Relaxed structures from a DFT study of these cases:
- a 2-atom Cu cluster on chlorinated monoclinic HfO2(-111), with 2.3 terminal Cl and 6.9 bridging Cl per nm²
- a single Cu adatom on chlorinated monoclinic HfO2(-111), with 2.3 terminal Cl and 6.9 bridging Cl per nm²
- a 3-atom Cu cluster on chlorinated monoclinic HfO2(-111), with 2.3 terminal Cl and 6.9 bridging Cl per nm²

They can include metastable forms and reference structures, such as a clean host or a free molecule. Learned potentials proposed many of the starting structures, and made any amorphous part.

A slab (Cl24Cu2Hf36O60), relaxed in PBEsol with the first 42 atoms held:
122
Lattice="11.8704 0 0 -4.9449 11.0328 0 0 0 29.8" pbc="T T F"
Cl 4.512 2.11 2
Cl -1.093 5.788 2
Cl 5.172 9.465 2
Cl -0.351 2.509 2.469
Cl 5.914 6.186 2.469
Cl 0.309 9.864 2.469
Cl 7.945 3.608 2.684
Cl 2.34 7.286 2.684
Cl -3.266 10.963 2.684
Cl 7.888 0.628 2.99
Cl 2.283 4.305 2.99
Cl -3.322 7.983 2.99
O 10.39 0.468 4.191
Hf 9.594 2.335 4.177
O 4.785 4.146 4.191
Hf 3.989 6.013 4.177
O -0.82 7.824 4.191
Hf -1.616 9.69 4.177
Hf 3.752 2.41 4.281
Hf -1.853 6.087 4.281
Hf 4.412 9.765 4.281
O 4.139 0.48 4.472
O -1.466 4.158 4.472
O 4.8 7.835 4.472
Hf 6.124 0.074 4.666
Hf 0.519 3.752 4.666
Hf 6.784 7.429 4.666
O 1.78 2.051 4.76
O 8.045 5.728 4.76
O 2.44 9.406 4.76
Hf 0.452 0.42 4.874
Hf 6.717 4.098 4.874
Hf 1.112 7.776 4.874
O 5.896 2.092 5.122
O 0.29 5.77 5.122
O 6.556 9.447 5.122
O -0.585 2.196 5.509
O 5.681 5.874 5.509
O 0.076 9.551 5.509
O 8.383 2.891 5.671
O 2.778 6.569 5.671
O -2.828 10.246 5.671
O 3.763 2.935 6.363
O -1.845 6.592 6.395
O 4.428 10.271 6.392
O 6.617 0.179 6.74
O 7.289 7.545 6.749
O 1.008 3.874 6.755
O 0.222 0.28 6.993
O 6.496 3.974 6.982
O 0.888 7.648 6.977
Hf 5.429 2.025 7.259
Hf -0.162 5.703 7.266
Hf 6.108 9.382 7.277
O 4.185 0.396 7.441
O 4.858 7.766 7.434
O -1.409 4.085 7.466
Hf 5.996 5.993 7.636
Hf 2.926 7.173 7.65
Hf 0.38 9.667 7.625
Hf -0.281 2.326 7.673
Hf 8.525 3.484 7.676
Hf -2.69 10.822 7.665
O 4.069 5.381 7.843
O -1.545 9.032 7.838
O 9.667 1.683 7.853
Hf 8.418 0.061 7.962
Hf 2.828 3.741 7.954
Hf -2.792 7.405 7.987
O 1.764 1.816 8.256
O 8.02 5.499 8.305
O 2.405 9.186 8.285
O 7.227 1.905 8.457
O 1.649 5.617 8.481
O -3.976 9.249 8.525
O 4.469 2.81 8.844
O -1.101 6.512 8.887
O 5.159 10.18 8.906
O 6.141 6.611 9.645
O -0.16 2.815 9.714
O 3.287 7.341 9.745
O 0.51 10.224 9.657
O 8.839 3.571 9.753
O -2.359 10.899 9.756
O 7.984 0.011 10.108
O 2.395 3.694 10.101
O -3.222 7.33 10.158
Hf 1.531 1.677 10.378
O 6.396 3.761 10.376
Hf 7.793 5.321 10.43
Hf 2.198 9.054 10.415
O 0.207 0.047 10.532
Hf 7.691 2.048 10.501
Hf 2.17 5.725 10.507
O 0.884 7.429 10.467
Hf -3.474 9.355 10.576
O 4.129 5.328 10.812
Hf 4.468 3.373 10.944
Hf -1.081 6.992 10.931
O -1.506 8.916 10.926
Hf 5.16 10.739 10.948
O 9.641 1.615 10.993
O 3.446 1.617 11.117
O -2.145 5.278 11.145
Hf 4.904 7.169 11.139
Hf -0.719 10.786 11.156
O 4.071 9.059 11.285
Hf -1.373 3.414 11.385
Cl 5.954 1.389 12.166
Cl 0.47 5.155 12.154
Cl 6.622 8.856 12.251
Cl 0.722 2.233 12.598
Cl 8.13 3.378 12.616
Cl 6.546 5.93 12.594
Cl 0.977 9.496 12.615
Cl 2.977 6.903 12.791
Cl -2.597 10.508 12.852
Cl 3.993 3.667 13.286
Cl -1.676 7.039 13.448
Cl 9.893 0.246 13.519
Cu 10.324 2.455 13.881
Cu -1.502 4.759 13.86

A slab (Cl24Cu2Hf36O60), relaxed in rev-vdW-DF2 with the first 42 atoms held:
122
Lattice="11.8704 0 0 -4.9449 11.0328 0 0 0 29.8" pbc="T T F"
Cl 4.512 2.11 2
Cl -1.093 5.788 2
Cl 5.172 9.465 2
Cl -0.351 2.509 2.469
Cl 5.914 6.186 2.469
Cl 0.309 9.864 2.469
Cl 7.945 3.608 2.684
Cl 2.34 7.286 2.684
Cl -3.266 10.963 2.684
Cl 7.888 0.628 2.99
Cl 2.283 4.305 2.99
Cl -3.322 7.983 2.99
O 10.39 0.468 4.191
Hf 9.594 2.335 4.177
O 4.785 4.146 4.191
Hf 3.989 6.013 4.177
O -0.82 7.824 4.191
Hf -1.616 9.69 4.177
Hf 3.752 2.41 4.281
Hf -1.853 6.087 4.281
Hf 4.412 9.765 4.281
O 4.139 0.48 4.472
O -1.466 4.158 4.472
O 4.8 7.835 4.472
Hf 6.124 0.074 4.666
Hf 0.519 3.752 4.666
Hf 6.784 7.429 4.666
O 1.78 2.051 4.76
O 8.045 5.728 4.76
O 2.44 9.406 4.76
Hf 0.452 0.42 4.874
Hf 6.717 4.098 4.874
Hf 1.112 7.776 4.874
O 5.896 2.092 5.122
O 0.29 5.77 5.122
O 6.556 9.447 5.122
O -0.585 2.196 5.509
O 5.681 5.874 5.509
O 0.076 9.551 5.509
O 8.383 2.891 5.671
O 2.778 6.569 5.671
O -2.828 10.246 5.671
O 3.761 2.945 6.38
O -1.847 6.601 6.411
O 4.426 10.281 6.407
O 6.622 0.182 6.753
O 1.012 3.876 6.77
O 7.294 7.549 6.763
O 0.219 0.282 7.012
O 6.493 3.975 7
O 0.885 7.648 6.995
Hf 5.43 2.031 7.283
Hf -0.162 5.709 7.292
Hf 6.109 9.387 7.303
O 4.18 0.4 7.449
O 4.853 7.769 7.442
O -1.415 4.088 7.476
Hf 0.38 9.669 7.645
Hf -0.282 2.329 7.7
Hf 8.523 3.483 7.701
Hf 5.997 5.995 7.657
Hf 2.925 7.172 7.671
Hf -2.692 10.822 7.688
O 9.668 1.682 7.885
O 4.071 5.379 7.875
O -1.544 9.031 7.867
Hf 8.416 0.057 7.987
Hf 2.827 3.736 7.982
Hf -2.793 7.401 8.014
O 1.763 1.817 8.288
O 8.02 5.498 8.338
O 2.404 9.186 8.311
O 7.22 1.903 8.497
O 1.643 5.615 8.519
O -3.984 9.246 8.564
O 4.47 2.8 8.885
O -1.103 6.5 8.928
O 5.156 10.168 8.947
O 6.141 6.623 9.681
O 0.51 10.239 9.69
O -0.165 2.831 9.759
O 8.842 3.571 9.793
O 3.291 7.344 9.782
O -2.36 10.901 9.793
O 7.982 0.011 10.153
O 2.391 3.693 10.152
O -3.227 7.328 10.209
Hf 1.529 1.684 10.423
O 6.393 3.761 10.426
Hf 7.687 2.047 10.55
Hf 7.795 5.324 10.478
O 0.882 7.43 10.51
Hf 2.198 9.06 10.456
O 0.203 0.049 10.581
Hf 2.167 5.727 10.553
Hf -3.479 9.355 10.624
O 4.133 5.328 10.863
Hf 4.467 3.371 11.011
Hf -1.082 6.99 10.991
O -1.503 8.917 10.961
Hf 5.157 10.738 11.008
O 9.645 1.618 11.053
O 3.445 1.614 11.175
O -2.145 5.275 11.222
Hf 4.912 7.171 11.199
Hf -0.712 10.785 11.214
O 4.068 9.056 11.344
Hf -1.367 3.413 11.476
Cl 5.965 1.378 12.249
Cl 0.489 5.16 12.238
Cl 6.636 8.862 12.337
Cl 0.735 2.209 12.669
Cl 8.124 3.37 12.689
Cl 6.555 5.926 12.666
Cl 0.987 9.475 12.683
Cl 3.001 6.899 12.881
Cl -2.566 10.499 12.944
Cl 3.979 3.66 13.364
Cl -1.685 7.084 13.514
Cl 9.816 0.206 13.589
Cu 10.314 2.442 14.013
Cu -1.501 4.763 14.006

A slab (Cl24Cu3Hf36O60, net moment 1 μB), relaxed in r2SCAN+rVV10 with the first 42 atoms held:
123
Lattice="11.8704 0 0 -4.9449 11.0328 0 0 0 29.8" pbc="T T F"
Cl 4.512 2.11 2
Cl -1.093 5.788 2
Cl 5.172 9.465 2
Cl -0.351 2.509 2.469
Cl 5.914 6.186 2.469
Cl 0.309 9.864 2.469
Cl 7.945 3.608 2.684
Cl 2.34 7.286 2.684
Cl -3.266 10.963 2.684
Cl 7.888 0.628 2.99
Cl 2.283 4.305 2.99
Cl -3.322 7.983 2.99
O 10.39 0.468 4.191
Hf 9.594 2.335 4.177
O 4.785 4.146 4.191
Hf 3.989 6.013 4.177
O -0.82 7.824 4.191
Hf -1.616 9.69 4.177
Hf 3.752 2.41 4.281
Hf -1.853 6.087 4.281
Hf 4.412 9.765 4.281
O 4.139 0.48 4.472
O -1.466 4.158 4.472
O 4.8 7.835 4.472
Hf 6.124 0.074 4.666
Hf 0.519 3.752 4.666
Hf 6.784 7.429 4.666
O 1.78 2.051 4.76
O 8.045 5.728 4.76
O 2.44 9.406 4.76
Hf 0.452 0.42 4.874
Hf 6.717 4.098 4.874
Hf 1.112 7.776 4.874
O 5.896 2.092 5.122
O 0.29 5.77 5.122
O 6.556 9.447 5.122
O -0.585 2.196 5.509
O 5.681 5.874 5.509
O 0.076 9.551 5.509
O 8.383 2.891 5.671
O 2.778 6.569 5.671
O -2.828 10.246 5.671
O 3.76 2.933 6.377
O -1.838 6.603 6.39
O 4.421 10.271 6.394
O 6.619 0.179 6.744
O 7.283 7.556 6.746
O 1.026 3.873 6.753
O 0.229 0.284 6.993
O 6.484 3.973 6.983
O 0.894 7.647 6.983
Hf 5.437 2.031 7.274
Hf -0.156 5.707 7.271
Hf 6.103 9.391 7.279
O 4.191 0.401 7.449
O -1.396 4.093 7.445
O 4.856 7.766 7.452
Hf 8.529 3.492 7.648
Hf 5.991 5.993 7.633
Hf 0.381 9.668 7.627
Hf -0.279 2.32 7.658
Hf 2.927 7.163 7.665
Hf -2.684 10.831 7.674
O 9.672 1.681 7.818
O 4.066 5.373 7.849
O -1.542 9.043 7.85
Hf 8.416 0.077 7.971
Hf 2.822 3.735 7.97
Hf -2.8 7.418 7.973
O 1.771 1.809 8.29
O 8.023 5.512 8.267
O 2.406 9.18 8.3
O 7.237 1.914 8.463
O 1.641 5.607 8.52
O -3.981 9.265 8.525
O 4.467 2.812 8.868
O -1.085 6.543 8.881
O 5.156 10.191 8.905
O -0.141 2.808 9.675
O 8.88 3.58 9.666
O 6.149 6.601 9.663
O 0.507 10.24 9.672
O 3.28 7.308 9.768
O -2.365 10.905 9.778
O 7.972 0.009 10.126
O 2.379 3.688 10.143
O -3.214 7.357 10.131
Hf 1.52 1.682 10.414
O 6.409 3.757 10.373
Hf 7.821 5.307 10.4
Hf 2.218 9.066 10.414
Hf 7.718 2.093 10.53
O 0.893 7.435 10.5
O 0.201 0.031 10.558
Hf 2.153 5.713 10.564
Hf -3.478 9.361 10.587
O 4.127 5.314 10.827
O 9.668 1.611 10.885
Hf -1.074 7.022 10.909
Hf 5.148 10.737 10.946
Hf 4.48 3.366 10.96
O -1.505 8.942 10.961
O 3.466 1.615 11.132
O -2.118 5.321 11.076
Hf 4.912 7.138 11.149
O 4.103 9.025 11.243
Hf -0.702 10.796 11.18
Hf -1.441 3.439 11.261
Cl 0.408 5.176 12.235
Cl 6.048 1.537 12.286
Cl 6.648 8.761 12.297
Cl 0.474 2.207 12.629
Cl 1.011 9.555 12.636
Cl 6.64 5.73 12.666
Cu 8.226 3.802 12.779
Cl 3.003 6.913 12.837
Cl -2.614 10.572 12.875
Cl 3.825 3.665 13.283
Cl 9.584 0.207 13.435
Cl -1.884 7.072 13.427
Cu 9.853 2.478 13.845
Cu -1.892 4.94 14.131
Cl -1.378 3.528 15.728

A slab (Cl24Cu3Hf36O60, net moment 1 μB), relaxed in PBEsol with the first 42 atoms held:
123
Lattice="11.8704 0 0 -4.9449 11.0328 0 0 0 29.8" pbc="T T F"
Cl 4.512 2.11 2
Cl -1.093 5.788 2
Cl 5.172 9.465 2
Cl -0.351 2.509 2.469
Cl 5.914 6.186 2.469
Cl 0.309 9.864 2.469
Cl 7.945 3.608 2.684
Cl 2.34 7.286 2.684
Cl -3.266 10.963 2.684
Cl 7.888 0.628 2.99
Cl 2.283 4.305 2.99
Cl -3.322 7.983 2.99
O 10.39 0.468 4.191
Hf 9.594 2.335 4.177
O 4.785 4.146 4.191
Hf 3.989 6.013 4.177
O -0.82 7.824 4.191
Hf -1.616 9.69 4.177
Hf 3.752 2.41 4.281
Hf -1.853 6.087 4.281
Hf 4.412 9.765 4.281
O 4.139 0.48 4.472
O -1.466 4.158 4.472
O 4.8 7.835 4.472
Hf 6.124 0.074 4.666
Hf 0.519 3.752 4.666
Hf 6.784 7.429 4.666
O 1.78 2.051 4.76
O 8.045 5.728 4.76
O 2.44 9.406 4.76
Hf 0.452 0.42 4.874
Hf 6.717 4.098 4.874
Hf 1.112 7.776 4.874
O 5.896 2.092 5.122
O 0.29 5.77 5.122
O 6.556 9.447 5.122
O -0.585 2.196 5.509
O 5.681 5.874 5.509
O 0.076 9.551 5.509
O 8.383 2.891 5.671
O 2.778 6.569 5.671
O -2.828 10.246 5.671
O 3.757 2.928 6.379
O -1.841 6.597 6.392
O 4.42 10.265 6.395
O 6.615 0.176 6.747
O 7.279 7.553 6.748
O 1.022 3.87 6.756
O 0.227 0.282 6.99
O 6.483 3.971 6.981
O 0.893 7.645 6.98
Hf 5.431 2.026 7.269
Hf -0.162 5.701 7.266
Hf 6.098 9.385 7.275
O 4.188 0.396 7.452
O -1.4 4.088 7.452
O 4.852 7.761 7.455
Hf 5.992 5.993 7.632
Hf 0.381 9.667 7.628
Hf -0.278 2.319 7.658
Hf 8.521 3.483 7.651
Hf 2.92 7.155 7.664
Hf -2.69 10.825 7.673
O 9.67 1.677 7.815
O 4.064 5.371 7.846
O -1.545 9.041 7.847
Hf 8.416 0.072 7.974
Hf 2.822 3.731 7.976
Hf -2.8 7.417 7.976
O 1.767 1.803 8.293
O 8.021 5.507 8.269
O 2.401 9.174 8.301
O 7.234 1.908 8.462
O 1.64 5.605 8.518
O -3.981 9.263 8.524
O 4.465 2.807 8.867
O -1.086 6.545 8.877
O 5.153 10.185 8.903
O -0.15 2.793 9.676
O 8.874 3.571 9.67
O 6.141 6.588 9.662
O 0.494 10.22 9.674
O 3.279 7.306 9.769
O -2.362 10.9 9.779
O 2.375 3.679 10.146
O -3.216 7.352 10.13
O 3.021 11.031 10.124
Hf 1.513 1.669 10.416
O 6.405 3.746 10.387
Hf 7.81 5.301 10.399
Hf 2.209 9.054 10.415
Hf 7.708 2.081 10.525
O 0.888 7.426 10.51
O 0.196 0.024 10.559
Hf 2.15 5.708 10.562
Hf -3.479 9.357 10.586
O 4.122 5.308 10.829
O 9.654 1.603 10.893
Hf -1.081 7.012 10.906
Hf 5.14 10.726 10.944
Hf 4.473 3.358 10.965
O -1.512 8.934 10.991
O 3.453 1.61 11.149
O -2.126 5.31 11.065
Hf 4.905 7.132 11.149
Hf -0.707 10.79 11.184
Hf -1.441 3.431 11.252
O 4.087 9.021 11.265
Cl 0.393 5.167 12.217
Cl 6.037 1.522 12.271
Cl 6.633 8.765 12.28
Cl 0.464 2.22 12.619
Cl 6.64 5.752 12.65
Cl 1.006 9.56 12.63
Cu 8.224 3.79 12.759
Cl 2.981 6.889 12.818
Cl -2.648 10.572 12.852
Cl 3.878 3.675 13.287
Cl 9.628 0.221 13.434
Cl -1.876 7.025 13.424
Cu 9.858 2.461 13.836
Cu -1.895 4.917 14.111
Cl -1.433 3.518 15.716

A slab (Cl24Cu3Hf36O60, net moment 1 μB), relaxed in rev-vdW-DF2 with the first 42 atoms held:
123
Lattice="11.8704 0 0 -4.9449 11.0328 0 0 0 29.8" pbc="T T F"
Cl 4.512 2.11 2
Cl -1.093 5.788 2
Cl 5.172 9.465 2
Cl -0.351 2.509 2.469
Cl 5.914 6.186 2.469
Cl 0.309 9.864 2.469
Cl 7.945 3.608 2.684
Cl 2.34 7.286 2.684
Cl -3.266 10.963 2.684
Cl 7.888 0.628 2.99
Cl 2.283 4.305 2.99
Cl -3.322 7.983 2.99
O 10.39 0.468 4.191
Hf 9.594 2.335 4.177
O 4.785 4.146 4.191
Hf 3.989 6.013 4.177
O -0.82 7.824 4.191
Hf -1.616 9.69 4.177
Hf 3.752 2.41 4.281
Hf -1.853 6.087 4.281
Hf 4.412 9.765 4.281
O 4.139 0.48 4.472
O -1.466 4.158 4.472
O 4.8 7.835 4.472
Hf 6.124 0.074 4.666
Hf 0.519 3.752 4.666
Hf 6.784 7.429 4.666
O 1.78 2.051 4.76
O 8.045 5.728 4.76
O 2.44 9.406 4.76
Hf 0.452 0.42 4.874
Hf 6.717 4.098 4.874
Hf 1.112 7.776 4.874
O 5.896 2.092 5.122
O 0.29 5.77 5.122
O 6.556 9.447 5.122
O -0.585 2.196 5.509
O 5.681 5.874 5.509
O 0.076 9.551 5.509
O 8.383 2.891 5.671
O 2.778 6.569 5.671
O -2.828 10.246 5.671
O 3.757 2.94 6.394
O -1.843 6.608 6.409
O 4.419 10.276 6.411
O 6.621 0.18 6.76
O 1.027 3.874 6.769
O 7.286 7.556 6.763
O 0.225 0.283 7.008
O 6.481 3.973 6.999
O 0.89 7.646 6.998
Hf 5.432 2.032 7.295
Hf -0.16 5.706 7.29
Hf 6.099 9.39 7.301
O 4.183 0.4 7.458
O -1.405 4.09 7.457
O 4.848 7.765 7.461
Hf 0.382 9.67 7.649
Hf -0.277 2.321 7.679
Hf 8.52 3.484 7.675
Hf 5.993 5.995 7.656
Hf 2.92 7.156 7.686
Hf -2.691 10.825 7.696
O 9.672 1.676 7.849
O 4.066 5.37 7.878
O -1.542 9.037 7.879
Hf 8.414 0.07 8.001
Hf 2.822 3.729 8.003
Hf -2.802 7.411 8.007
O 1.767 1.806 8.319
O 8.019 5.506 8.306
O 2.402 9.177 8.329
O 7.23 1.909 8.499
O 1.634 5.603 8.555
O -3.986 9.26 8.563
O 4.465 2.797 8.908
O -1.09 6.524 8.923
O 5.154 10.174 8.945
O -0.155 2.808 9.71
O 8.883 3.577 9.711
O 6.138 6.604 9.696
O 0.499 10.242 9.706
O 3.281 7.311 9.804
O -2.36 10.908 9.814
O 7.971 0.004 10.171
O 2.37 3.681 10.195
O -3.22 7.35 10.185
O 6.4 3.75 10.433
Hf 1.514 1.679 10.456
Hf 7.808 5.303 10.455
Hf 2.209 9.061 10.457
O 0.194 0.032 10.607
Hf 7.707 2.087 10.576
Hf 2.145 5.713 10.609
O 0.884 7.432 10.55
Hf -3.482 9.361 10.634
O 4.122 5.311 10.879
O 9.659 1.606 10.971
Hf 4.471 3.361 11.031
Hf -1.084 7.013 10.966
O -1.506 8.94 11.02
Hf 5.14 10.726 11.006
O 3.453 1.611 11.21
O -2.132 5.312 11.157
Hf 4.914 7.137 11.209
Hf -0.697 10.794 11.242
Hf -1.43 3.433 11.321
O 4.084 9.021 11.325
Cl 0.408 5.174 12.301
Cl 6.059 1.522 12.356
Cl 6.65 8.773 12.362
Cl 0.496 2.208 12.687
Cl 6.622 5.756 12.718
Cl 1.014 9.544 12.698
Cu 8.251 3.75 12.852
Cl 2.996 6.892 12.901
Cl -2.612 10.561 12.944
Cl 3.863 3.664 13.367
Cl 9.612 0.18 13.518
Cl -1.872 7.085 13.501
Cu 9.887 2.447 13.979
Cu -1.889 4.958 14.252
Cl -1.34 3.539 15.849
